Relaxed crystal structures

Ag2CdZn3Ga2S8 (P1), relaxed in r2SCANh:
{"group": "P1", "cell": {"a": 6.417, "b": 6.679, "c": 7.92, "alpha": 90.14, "beta": 90.04, "gamma": 89.86}, "sites": [["Ag", "1a", 0, 0, 0], ["Ag", "1a", 0.4884, 0.321, 0.5142], ["Cd", "1a", 0.9908, 0.4997, 0.2603], ["Zn", "1a", 0.4894, 0.8415, 0.2554], ["Zn", "1a", 0.4873, 0.8335, 0.7582], ["Zn", "1a", 0.9894, 0.4995, 0.7578], ["Ga", "1a", 0.4902, 0.3448, 1.0029], ["Ga", "1a", 0.9857, 0.9879, 0.5134], ["S", "1a", 0.3424, 0.9645, 0.5084], ["S", "1a", 0.3542, 0.5068, 0.7752], ["S", "1a", 0.3851, 0.5049, 0.2418], ["S", "1a", 0.3925, 0.0139, 0.0056], ["S", "1a", 0.844, 0.3533, 0.9935], ["S", "1a", 0.8532, 0.8544, 0.2732], ["S", "1a", 0.8536, 0.8234, 0.7404], ["S", "1a", 0.8852, 0.3135, 0.5235]]}

Ag8Cd3Zn12Ga8SnS32 (P1), relaxed in r2SCANh:
{"group": "P1", "cell": {"a": 12.205, "b": 12.192, "c": 12.268, "alpha": 66.09, "beta": 99.06, "gamma": 63.86}, "sites": [["Ag", "1a", 0.5002, 0.4962, 0.9982], ["Ag", "1a", 0.4862, 0.919, 0.0958], ["Ag", "1a", -0.0027, 0.4901, 0.4962], ["Ag", "1a", 0.0013, 0.8996, 0.6045], ["Ag", "1a", 0.5043, 0.9896, 0.5118], ["Ag", "1a", 0.5037, 0.4093, 0.6014], ["Ag", "1a", 0.0058, 0.9762, 1.0183], ["Ag", "1a", 0.0089, 0.4005, 0.1114], ["Sn", "1a", 0.6463, 0.7203, 0.8929], ["Cd", "1a", 0.1281, 0.7438, 0.3877], ["Cd", "1a", 0.624, 0.2449, 0.381], ["Cd", "1a", 0.1019, 0.2663, 0.8801], ["Zn", "1a", 0.3656, 0.1699, 0.7157], ["Zn", "1a", 0.625, 0.1627, 0.9682], ["Zn", "1a", 0.8731, 0.746, 0.136], ["Zn", "1a", 0.8719, 0.1679, 0.2118], ["Zn", "1a", 0.1227, 0.1626, 0.4663], ["Zn", "1a", 0.3758, 0.7471, 0.6365], ["Zn", "1a", 0.3726, 0.6649, 0.2124], ["Zn", "1a", 0.6227, 0.6625, 0.4687], ["Zn", "1a", 0.8711, 0.2398, 0.63], ["Zn", "1a", 0.8794, 0.6625, 0.7037], ["Zn", "1a", 0.1215, 0.6623, 0.9661], ["Zn", "1a", 0.3752, 0.2454, 0.1341], ["Ga", "1a", 0.7464, 0.9184, 0.3328], ["Ga", "1a", 0.7473, 0.9911, 0.7674], ["Ga", "1a", 0.2374, 0.9266, 0.8331], ["Ga", "1a", 0.252, 0.9899, 0.2696], ["Ga", "1a", 0.7574, 0.4028, 0.8337], ["Ga", "1a", 0.7473, 0.4937, 0.27], ["Ga", "1a", 0.2468, 0.4171, 0.3347], ["Ga", "1a", 0.255, 0.4903, 0.7674], ["S", "1a", 0.4289, 0.3007, 0.7771], ["S", "1a", 0.5651, 0.0678, 0.1385], ["S", "1a", 0.2976, 0.0635, 0.871], ["S", "1a", 0.1991, 0.7978, 1.002], ["S", "1a", 0.9196, 0.7474, 0.3249], ["S", "1a", 0.5581, 0.9917, 0.7207], ["S", "1a", 0.796, 0.9746, 0.9627], ["S", "1a", 0.6974, 0.7133, 0.1177], ["S", "1a", 0.922, 0.3051, 0.2766], ["S", "1a", 0.0619, 0.0652, 0.6352], ["S", "1a", 0.8138, 0.05, 0.3734], ["S", "1a", 0.6977, 0.8027, 0.4994], ["S", "1a", 0.4111, 0.757, 0.8233], ["S", "1a", 0.0638, 0.9922, 0.217], ["S", "1a", 0.2991, 0.976, 0.4638], ["S", "1a", 0.2083, 0.7055, 0.6108], ["S", "1a", 0.4252, 0.7986, 0.2796], ["S", "1a", 0.568, 0.567, 0.6436], ["S", "1a", 0.3134, 0.5496, 0.3742], ["S", "1a", 0.1997, 0.2989, 0.5007], ["S", "1a", 0.9202, 0.225, 0.8247], ["S", "1a", 0.5623, 0.4924, 0.2121], ["S", "1a", 0.7959, 0.4731, 0.4664], ["S", "1a", 0.6988, 0.204, 0.6057], ["S", "1a", 0.9215, 0.7988, 0.7779], ["S", "1a", 0.0634, 0.568, 0.14], ["S", "1a", 0.8677, 0.4978, 0.8758], ["S", "1a", 0.7002, 0.3019, 0.9999], ["S", "1a", 0.4174, 0.2451, 0.3249], ["S", "1a", 0.07, 0.494, 0.7022], ["S", "1a", 0.2976, 0.4761, 0.9623], ["S", "1a", 0.2096, 0.2007, 0.1121]]}

Ag8PbCd3Zn12Ga8S32 (P1), relaxed in r2SCANh:
{"group": "P1", "cell": {"a": 12.211, "b": 12.219, "c": 12.283, "alpha": 66.27, "beta": 98.79, "gamma": 63.51}, "sites": [["Ag", "1a", 0.5002, 0.4962, 0.9982], ["Ag", "1a", 0.4885, 0.9233, 0.0896], ["Ag", "1a", -0.0065, 0.5051, 0.4901], ["Ag", "1a", -0.0043, 0.914, 0.5922], ["Ag", "1a", 0.4958, 1.0002, 0.4882], ["Ag", "1a", 0.4985, 0.4156, 0.5919], ["Ag", "1a", -0.0043, 0.9917, 1.0019], ["Ag", "1a", -0.0003, 0.4137, 0.0948], ["Pb", "1a", 0.6259, 0.7556, 0.8796], ["Cd", "1a", 0.1264, 0.7538, 0.3757], ["Cd", "1a", 0.6199, 0.2564, 0.3752], ["Cd", "1a", 0.1208, 0.2543, 0.875], ["Zn", "1a", 0.3636, 0.1832, 0.6973], ["Zn", "1a", 0.6198, 0.1716, 0.9579], ["Zn", "1a", 0.8746, 0.753, 0.1299], ["Zn", "1a", 0.8684, 0.1758, 0.2033], ["Zn", "1a", 0.1192, 0.1721, 0.4569], ["Zn", "1a", 0.3681, 0.7541, 0.6216], ["Zn", "1a", 0.3695, 0.6746, 0.2023], ["Zn", "1a", 0.6196, 0.6709, 0.4589], ["Zn", "1a", 0.874, 0.2498, 0.628], ["Zn", "1a", 0.8725, 0.6727, 0.6983], ["Zn", "1a", 0.1181, 0.6731, 0.9562], ["Zn", "1a", 0.3693, 0.2565, 0.1222], ["Ga", "1a", 0.7429, 0.9286, 0.3232], ["Ga", "1a", 0.7441, 1.0051, 0.7535], ["Ga", "1a", 0.2386, 0.9274, 0.8229], ["Ga", "1a", 0.2463, 1.0006, 0.2578], ["Ga", "1a", 0.7484, 0.4184, 0.8244], ["Ga", "1a", 0.7497, 0.4973, 0.2678], ["Ga", "1a", 0.2423, 0.427, 0.3231], ["Ga", "1a", 0.2475, 0.5007, 0.7575], ["S", "1a", 0.4227, 0.3108, 0.7676], ["S", "1a", 0.5612, 0.077, 0.1293], ["S", "1a", 0.3096, 0.0585, 0.8603], ["S", "1a", 0.1951, 0.8089, 0.9922], ["S", "1a", 0.9188, 0.7579, 0.3166], ["S", "1a", 0.5499, 1.0256, 0.6825], ["S", "1a", 0.7901, 0.9827, 0.9517], ["S", "1a", 0.7064, 0.7133, 0.1274], ["S", "1a", 0.9211, 0.3114, 0.2678], ["S", "1a", 0.0604, 0.0745, 0.6276], ["S", "1a", 0.8078, 0.0615, 0.3634], ["S", "1a", 0.6967, 0.8092, 0.4897], ["S", "1a", 0.4033, 0.7522, 0.8119], ["S", "1a", 0.0596, 1.0016, 0.2049], ["S", "1a", 0.2937, 0.984, 0.4529], ["S", "1a", 0.1993, 0.7142, 0.5985], ["S", "1a", 0.4215, 0.8084, 0.2697], ["S", "1a", 0.5631, 0.574, 0.6316], ["S", "1a", 0.311, 0.5575, 0.3634], ["S", "1a", 0.1918, 0.3128, 0.4877], ["S", "1a", 0.9209, 0.2421, 0.8202], ["S", "1a", 0.562, 0.5011, 0.2052], ["S", "1a", 0.7969, 0.4792, 0.4626], ["S", "1a", 0.7025, 0.216, 0.5984], ["S", "1a", 0.9191, 0.8094, 0.7675], ["S", "1a", 0.0606, 0.5764, 0.1288], ["S", "1a", 0.8287, 0.5397, 0.8628], ["S", "1a", 0.6974, 0.308, 0.9912], ["S", "1a", 0.4137, 0.2574, 0.3113], ["S", "1a", 0.064, 0.4972, 0.7029], ["S", "1a", 0.2928, 0.4857, 0.9519], ["S", "1a", 0.2027, 0.2121, 0.0997]]}

Ag8PbCd3Zn12Ga8S32 (P1), relaxed in HSEsol:
{"group": "P1", "cell": {"a": 12.118, "b": 12.13, "c": 12.187, "alpha": 66.42, "beta": 98.91, "gamma": 63.52}, "sites": [["Ag", "1a", 0.5002, 0.4962, 0.9982], ["Ag", "1a", 0.4893, 0.9212, 0.0902], ["Ag", "1a", -0.0059, 0.504, 0.4911], ["Ag", "1a", -0.0043, 0.913, 0.5921], ["Ag", "1a", 0.4956, 0.9999, 0.4884], ["Ag", "1a", 0.4984, 0.4143, 0.5918], ["Ag", "1a", -0.0042, 0.9919, 1.0013], ["Ag", "1a", -0.0005, 0.4125, 0.0946], ["Pb", "1a", 0.6256, 0.7551, 0.879], ["Cd", "1a", 0.1261, 0.7522, 0.376], ["Cd", "1a", 0.6205, 0.2545, 0.3755], ["Cd", "1a", 0.1213, 0.2527, 0.8755], ["Zn", "1a", 0.3636, 0.182, 0.6979], ["Zn", "1a", 0.6203, 0.1701, 0.9583], ["Zn", "1a", 0.8749, 0.7514, 0.1299], ["Zn", "1a", 0.8687, 0.1741, 0.2037], ["Zn", "1a", 0.1198, 0.1703, 0.4574], ["Zn", "1a", 0.3682, 0.7525, 0.6217], ["Zn", "1a", 0.3698, 0.6729, 0.2029], ["Zn", "1a", 0.62, 0.6695, 0.459], ["Zn", "1a", 0.8741, 0.2487, 0.628], ["Zn", "1a", 0.8727, 0.6714, 0.6986], ["Zn", "1a", 0.1188, 0.6714, 0.9567], ["Zn", "1a", 0.3694, 0.255, 0.1224], ["Ga", "1a", 0.7429, 0.9268, 0.3239], ["Ga", "1a", 0.7447, 1.004, 0.7536], ["Ga", "1a", 0.2386, 0.9259, 0.8238], ["Ga", "1a", 0.2464, 0.9993, 0.2578], ["Ga", "1a", 0.7482, 0.4171, 0.825], ["Ga", "1a", 0.7501, 0.4957, 0.2677], ["Ga", "1a", 0.2426, 0.4253, 0.3241], ["Ga", "1a", 0.2478, 0.4995, 0.7576], ["S", "1a", 0.4237, 0.3101, 0.7666], ["S", "1a", 0.5609, 0.0748, 0.129], ["S", "1a", 0.3103, 0.0571, 0.8619], ["S", "1a", 0.1943, 0.8082, 0.993], ["S", "1a", 0.9195, 0.7545, 0.3183], ["S", "1a", 0.5498, 1.0242, 0.6822], ["S", "1a", 0.7921, 0.9811, 0.9527], ["S", "1a", 0.7053, 0.7128, 0.1269], ["S", "1a", 0.9222, 0.3103, 0.2669], ["S", "1a", 0.0603, 0.0723, 0.6275], ["S", "1a", 0.8087, 0.0597, 0.3647], ["S", "1a", 0.6956, 0.8088, 0.4904], ["S", "1a", 0.404, 0.7496, 0.8133], ["S", "1a", 0.0596, 0.9988, 0.2052], ["S", "1a", 0.2953, 0.9821, 0.4538], ["S", "1a", 0.1977, 0.7143, 0.5981], ["S", "1a", 0.4223, 0.8077, 0.2685], ["S", "1a", 0.5628, 0.5717, 0.6312], ["S", "1a", 0.3115, 0.5563, 0.3647], ["S", "1a", 0.1909, 0.3121, 0.4884], ["S", "1a", 0.9218, 0.2398, 0.8215], ["S", "1a", 0.5622, 0.4983, 0.2056], ["S", "1a", 0.7986, 0.4779, 0.4631], ["S", "1a", 0.7011, 0.2163, 0.5979], ["S", "1a", 0.9203, 0.8087, 0.7665], ["S", "1a", 0.0607, 0.5738, 0.1287], ["S", "1a", 0.829, 0.5387, 0.8638], ["S", "1a", 0.6964, 0.3077, 0.9919], ["S", "1a", 0.4148, 0.2544, 0.313], ["S", "1a", 0.0642, 0.4946, 0.7035], ["S", "1a", 0.2947, 0.484, 0.9529], ["S", "1a", 0.2012, 0.2121, 0.0995]]}

Ag8Cd3Zn12Ga8SnS32 (P1), relaxed in HSEsol:
{"group": "P1", "cell": {"a": 12.113, "b": 12.106, "c": 12.173, "alpha": 66.23, "beta": 99.16, "gamma": 63.86}, "sites": [["Ag", "1a", 0.5002, 0.4962, 0.9982], ["Ag", "1a", 0.4874, 0.9165, 0.0959], ["Ag", "1a", -0.0024, 0.4903, 0.4966], ["Ag", "1a", 0.0003, 0.8999, 0.603], ["Ag", "1a", 0.5029, 0.9897, 0.5104], ["Ag", "1a", 0.5025, 0.4079, 0.6006], ["Ag", "1a", 0.0042, 0.9779, 1.0155], ["Ag", "1a", 0.0073, 0.4004, 0.1103], ["Sn", "1a", 0.6462, 0.7191, 0.8915], ["Cd", "1a", 0.1273, 0.743, 0.3866], ["Cd", "1a", 0.6237, 0.2438, 0.3809], ["Cd", "1a", 0.104, 0.263, 0.8804], ["Zn", "1a", 0.3654, 0.1689, 0.7147], ["Zn", "1a", 0.6246, 0.1617, 0.9676], ["Zn", "1a", 0.8728, 0.7448, 0.1354], ["Zn", "1a", 0.8715, 0.1665, 0.2113], ["Zn", "1a", 0.1226, 0.1614, 0.4658], ["Zn", "1a", 0.3748, 0.7457, 0.6355], ["Zn", "1a", 0.3723, 0.6639, 0.2121], ["Zn", "1a", 0.6225, 0.6615, 0.468], ["Zn", "1a", 0.871, 0.2394, 0.6293], ["Zn", "1a", 0.8786, 0.662, 0.7035], ["Zn", "1a", 0.1216, 0.6611, 0.9656], ["Zn", "1a", 0.3746, 0.2445, 0.1334], ["Ga", "1a", 0.7456, 0.9173, 0.3328], ["Ga", "1a", 0.747, 0.9908, 0.7662], ["Ga", "1a", 0.2369, 0.925, 0.8331], ["Ga", "1a", 0.2513, 0.9893, 0.2684], ["Ga", "1a", 0.7561, 0.4024, 0.8334], ["Ga", "1a", 0.7474, 0.4924, 0.2694], ["Ga", "1a", 0.2464, 0.416, 0.3346], ["Ga", "1a", 0.2545, 0.4896, 0.7666], ["S", "1a", 0.429, 0.3004, 0.7754], ["S", "1a", 0.564, 0.066, 0.1374], ["S", "1a", 0.2991, 0.0612, 0.8719], ["S", "1a", 0.1975, 0.7978, 1.002], ["S", "1a", 0.9197, 0.745, 0.3256], ["S", "1a", 0.5575, 0.9911, 0.7186], ["S", "1a", 0.7968, 0.9734, 0.9626], ["S", "1a", 0.6964, 0.7126, 0.1165], ["S", "1a", 0.9224, 0.3042, 0.275], ["S", "1a", 0.0613, 0.0637, 0.6343], ["S", "1a", 0.8135, 0.0492, 0.3736], ["S", "1a", 0.696, 0.8027, 0.4993], ["S", "1a", 0.4107, 0.7542, 0.8236], ["S", "1a", 0.0631, 0.9901, 0.2159], ["S", "1a", 0.2998, 0.9745, 0.4637], ["S", "1a", 0.2053, 0.706, 0.6092], ["S", "1a", 0.4255, 0.7986, 0.2774], ["S", "1a", 0.5667, 0.565, 0.642], ["S", "1a", 0.3133, 0.5488, 0.3746], ["S", "1a", 0.1978, 0.2991, 0.5003], ["S", "1a", 0.9209, 0.2242, 0.8251], ["S", "1a", 0.562, 0.4902, 0.2118], ["S", "1a", 0.7973, 0.4723, 0.4663], ["S", "1a", 0.6974, 0.2049, 0.6046], ["S", "1a", 0.922, 0.7989, 0.776], ["S", "1a", 0.0628, 0.5663, 0.1389], ["S", "1a", 0.8662, 0.4983, 0.8759], ["S", "1a", 0.6984, 0.302, 0.9996], ["S", "1a", 0.4179, 0.2426, 0.3257], ["S", "1a", 0.0694, 0.4912, 0.7031], ["S", "1a", 0.2991, 0.475, 0.9624], ["S", "1a", 0.207, 0.2017, 0.111]]}

Ag8HgCd3Zn12Ga8S32 (P1), relaxed in r2SCANh:
{"group": "P1", "cell": {"a": 12.189, "b": 12.177, "c": 12.215, "alpha": 66.36, "beta": 98.89, "gamma": 63.58}, "sites": [["Ag", "1a", 0.5002, 0.4962, 0.9982], ["Ag", "1a", 0.501, 0.9133, 0.0958], ["Ag", "1a", 0.0001, 0.4975, 0.4971], ["Ag", "1a", 0.0021, 0.9124, 0.5957], ["Ag", "1a", 0.4999, 0.9979, 0.4961], ["Ag", "1a", 0.5022, 0.4127, 0.5957], ["Ag", "1a", 0.0001, 0.997, 0.9976], ["Ag", "1a", 0.0037, 0.411, 0.0973], ["Hg", "1a", 0.6275, 0.7499, 0.8788], ["Cd", "1a", 0.126, 0.7517, 0.3782], ["Cd", "1a", 0.6259, 0.2518, 0.3782], ["Cd", "1a", 0.1257, 0.2518, 0.8778], ["Zn", "1a", 0.3726, 0.1728, 0.7054], ["Zn", "1a", 0.623, 0.1699, 0.9606], ["Zn", "1a", 0.8741, 0.7521, 0.1272], ["Zn", "1a", 0.8726, 0.1728, 0.2053], ["Zn", "1a", 0.1228, 0.17, 0.4607], ["Zn", "1a", 0.374, 0.7524, 0.6272], ["Zn", "1a", 0.3726, 0.6728, 0.2053], ["Zn", "1a", 0.6232, 0.6697, 0.4608], ["Zn", "1a", 0.8739, 0.252, 0.6272], ["Zn", "1a", 0.8728, 0.673, 0.7049], ["Zn", "1a", 0.1228, 0.6701, 0.9605], ["Zn", "1a", 0.3739, 0.2521, 0.1272], ["Ga", "1a", 0.747, 0.9242, 0.3274], ["Ga", "1a", 0.7495, 0.9981, 0.7607], ["Ga", "1a", 0.247, 0.9244, 0.8275], ["Ga", "1a", 0.2497, 0.998, 0.2609], ["Ga", "1a", 0.7471, 0.4238, 0.8276], ["Ga", "1a", 0.7496, 0.4982, 0.2607], ["Ga", "1a", 0.2468, 0.4244, 0.3274], ["Ga", "1a", 0.2498, 0.4983, 0.7606], ["S", "1a", 0.4255, 0.3077, 0.7705], ["S", "1a", 0.5651, 0.0732, 0.1328], ["S", "1a", 0.3139, 0.0566, 0.867], ["S", "1a", 0.1994, 0.8073, 0.9942], ["S", "1a", 0.919, 0.7524, 0.3178], ["S", "1a", 0.5626, 0.9992, 0.7054], ["S", "1a", 0.7968, 0.982, 0.9561], ["S", "1a", 0.7044, 0.7119, 0.1039], ["S", "1a", 0.9253, 0.3077, 0.2705], ["S", "1a", 0.0651, 0.073, 0.6328], ["S", "1a", 0.8139, 0.0566, 0.367], ["S", "1a", 0.6995, 0.8073, 0.4942], ["S", "1a", 0.4185, 0.7513, 0.8185], ["S", "1a", 0.0633, 0.9981, 0.2071], ["S", "1a", 0.2969, 0.9823, 0.4563], ["S", "1a", 0.205, 0.7113, 0.6029], ["S", "1a", 0.4255, 0.8073, 0.271], ["S", "1a", 0.5653, 0.5733, 0.633], ["S", "1a", 0.3139, 0.5565, 0.3671], ["S", "1a", 0.1994, 0.3074, 0.4942], ["S", "1a", 0.9191, 0.2518, 0.8179], ["S", "1a", 0.5633, 0.4981, 0.2071], ["S", "1a", 0.7971, 0.482, 0.4564], ["S", "1a", 0.7047, 0.2112, 0.6029], ["S", "1a", 0.9253, 0.8078, 0.7704], ["S", "1a", 0.065, 0.5733, 0.1327], ["S", "1a", 0.8168, 0.554, 0.868], ["S", "1a", 0.6995, 0.3072, 0.9943], ["S", "1a", 0.4187, 0.2528, 0.3174], ["S", "1a", 0.0635, 0.4981, 0.7068], ["S", "1a", 0.2966, 0.4821, 0.9562], ["S", "1a", 0.2053, 0.2106, 0.1029]]}

BaAg8Cd3Zn12Ga8S32 (P1), relaxed in r2SCANh:
{"group": "P1", "cell": {"a": 12.226, "b": 12.247, "c": 12.306, "alpha": 66.35, "beta": 98.63, "gamma": 63.29}, "sites": [["Ag", "1a", 0.5002, 0.4962, 0.9982], ["Ag", "1a", 0.4837, 0.9313, 0.086], ["Ag", "1a", -0.0096, 0.5156, 0.4846], ["Ag", "1a", -0.0071, 0.92, 0.5882], ["Ag", "1a", 0.4922, 1.007, 0.4784], ["Ag", "1a", 0.4973, 0.4221, 0.5886], ["Ag", "1a", -0.011, 0.996, 0.9993], ["Ag", "1a", -0.0022, 0.4192, 0.0901], ["Ba", "1a", 0.6185, 0.7783, 0.8772], ["Cd", "1a", 0.1282, 0.7591, 0.3715], ["Cd", "1a", 0.6168, 0.2644, 0.3722], ["Cd", "1a", 0.1239, 0.2556, 0.8726], ["Zn", "1a", 0.3603, 0.1949, 0.6878], ["Zn", "1a", 0.618, 0.1772, 0.9542], ["Zn", "1a", 0.8765, 0.7565, 0.1304], ["Zn", "1a", 0.8668, 0.1807, 0.2009], ["Zn", "1a", 0.118, 0.1771, 0.4531], ["Zn", "1a", 0.3652, 0.7584, 0.6182], ["Zn", "1a", 0.3681, 0.6798, 0.1983], ["Zn", "1a", 0.6188, 0.6754, 0.4564], ["Zn", "1a", 0.8773, 0.2542, 0.6279], ["Zn", "1a", 0.8719, 0.6752, 0.6956], ["Zn", "1a", 0.1155, 0.6803, 0.9517], ["Zn", "1a", 0.3669, 0.2631, 0.1166], ["Ga", "1a", 0.7414, 0.9352, 0.3196], ["Ga", "1a", 0.7409, 1.0171, 0.7436], ["Ga", "1a", 0.2367, 0.929, 0.8186], ["Ga", "1a", 0.245, 1.0055, 0.2546], ["Ga", "1a", 0.7494, 0.4224, 0.822], ["Ga", "1a", 0.7511, 0.5, 0.2698], ["Ga", "1a", 0.2405, 0.4324, 0.3185], ["Ga", "1a", 0.2452, 0.5072, 0.7531], ["S", "1a", 0.4211, 0.3173, 0.7638], ["S", "1a", 0.5601, 0.0826, 0.1256], ["S", "1a", 0.3138, 0.0585, 0.8543], ["S", "1a", 0.192, 0.8154, 0.9892], ["S", "1a", 0.9198, 0.7661, 0.3135], ["S", "1a", 0.5422, 1.0545, 0.6578], ["S", "1a", 0.7841, 0.9863, 0.9458], ["S", "1a", 0.7102, 0.7162, 0.1404], ["S", "1a", 0.9202, 0.3165, 0.2645], ["S", "1a", 0.0594, 0.0794, 0.6237], ["S", "1a", 0.8047, 0.0686, 0.3599], ["S", "1a", 0.6965, 0.8137, 0.4859], ["S", "1a", 0.3961, 0.7508, 0.8093], ["S", "1a", 0.0582, 1.0074, 0.201], ["S", "1a", 0.2925, 0.988, 0.4498], ["S", "1a", 0.1958, 0.72, 0.5931], ["S", "1a", 0.4204, 0.8123, 0.2674], ["S", "1a", 0.5632, 0.5786, 0.6296], ["S", "1a", 0.311, 0.5611, 0.3596], ["S", "1a", 0.187, 0.3212, 0.4811], ["S", "1a", 0.9237, 0.2432, 0.8208], ["S", "1a", 0.5623, 0.5073, 0.2017], ["S", "1a", 0.7985, 0.4824, 0.4637], ["S", "1a", 0.7042, 0.2257, 0.5935], ["S", "1a", 0.9157, 0.8152, 0.7636], ["S", "1a", 0.0589, 0.5818, 0.1245], ["S", "1a", 0.8283, 0.5438, 0.8599], ["S", "1a", 0.6978, 0.3113, 0.9882], ["S", "1a", 0.4117, 0.2651, 0.3042], ["S", "1a", 0.0643, 0.4995, 0.7006], ["S", "1a", 0.2894, 0.4919, 0.9472], ["S", "1a", 0.2024, 0.2158, 0.0963]]}

SrAg8Cd3Zn12Ga8S32 (P1), relaxed in r2SCANh:
{"group": "P1", "cell": {"a": 12.229, "b": 12.223, "c": 12.276, "alpha": 66.36, "beta": 98.6, "gamma": 63.26}, "sites": [["Ag", "1a", 0.5002, 0.4962, 0.9982], ["Ag", "1a", 0.4914, 0.9245, 0.0888], ["Ag", "1a", -0.007, 0.511, 0.4883], ["Ag", "1a", -0.0051, 0.92, 0.5877], ["Ag", "1a", 0.4936, 1.0048, 0.4823], ["Ag", "1a", 0.4972, 0.4201, 0.5894], ["Ag", "1a", -0.0088, 1.0004, 0.9961], ["Ag", "1a", -0.0049, 0.4211, 0.087], ["Sr", "1a", 0.6074, 0.7771, 0.8751], ["Cd", "1a", 0.1257, 0.7582, 0.3703], ["Cd", "1a", 0.6189, 0.262, 0.3727], ["Cd", "1a", 0.1273, 0.2523, 0.8735], ["Zn", "1a", 0.3642, 0.1896, 0.6904], ["Zn", "1a", 0.619, 0.1763, 0.9546], ["Zn", "1a", 0.8762, 0.7567, 0.1273], ["Zn", "1a", 0.8678, 0.1797, 0.2006], ["Zn", "1a", 0.1188, 0.1761, 0.4541], ["Zn", "1a", 0.3651, 0.7573, 0.6168], ["Zn", "1a", 0.3689, 0.6792, 0.1989], ["Zn", "1a", 0.6188, 0.6758, 0.456], ["Zn", "1a", 0.8739, 0.2566, 0.6262], ["Zn", "1a", 0.8709, 0.6758, 0.6987], ["Zn", "1a", 0.1177, 0.678, 0.9533], ["Zn", "1a", 0.3681, 0.2608, 0.1184], ["Ga", "1a", 0.7422, 0.9331, 0.3204], ["Ga", "1a", 0.7443, 1.0116, 0.7481], ["Ga", "1a", 0.2366, 0.9285, 0.8188], ["Ga", "1a", 0.2453, 1.0053, 0.2544], ["Ga", "1a", 0.7472, 0.4266, 0.8219], ["Ga", "1a", 0.7512, 0.4999, 0.2663], ["Ga", "1a", 0.2421, 0.4309, 0.3194], ["Ga", "1a", 0.245, 0.5056, 0.7538], ["S", "1a", 0.4214, 0.315, 0.7648], ["S", "1a", 0.561, 0.0807, 0.1263], ["S", "1a", 0.316, 0.0552, 0.8565], ["S", "1a", 0.1929, 0.8144, 0.9898], ["S", "1a", 0.9186, 0.7627, 0.3131], ["S", "1a", 0.5501, 1.0361, 0.6724], ["S", "1a", 0.7887, 0.987, 0.9476], ["S", "1a", 0.7105, 0.714, 0.1261], ["S", "1a", 0.9219, 0.3143, 0.2651], ["S", "1a", 0.0587, 0.0804, 0.6242], ["S", "1a", 0.8064, 0.0665, 0.36], ["S", "1a", 0.6974, 0.8125, 0.4873], ["S", "1a", 0.3967, 0.7512, 0.808], ["S", "1a", 0.0593, 1.006, 0.2013], ["S", "1a", 0.2931, 0.9874, 0.4499], ["S", "1a", 0.1962, 0.7182, 0.5929], ["S", "1a", 0.4212, 0.8126, 0.2665], ["S", "1a", 0.5628, 0.5777, 0.6285], ["S", "1a", 0.3115, 0.5605, 0.3602], ["S", "1a", 0.1903, 0.3181, 0.4836], ["S", "1a", 0.9215, 0.2501, 0.8177], ["S", "1a", 0.5626, 0.506, 0.202], ["S", "1a", 0.7971, 0.4845, 0.4596], ["S", "1a", 0.7036, 0.2226, 0.5951], ["S", "1a", 0.9197, 0.8141, 0.764], ["S", "1a", 0.061, 0.5795, 0.1256], ["S", "1a", 0.8153, 0.5567, 0.8592], ["S", "1a", 0.6979, 0.3114, 0.9884], ["S", "1a", 0.414, 0.2617, 0.3071], ["S", "1a", 0.0628, 0.4995, 0.7027], ["S", "1a", 0.2914, 0.4897, 0.9484], ["S", "1a", 0.2015, 0.2168, 0.096]]}
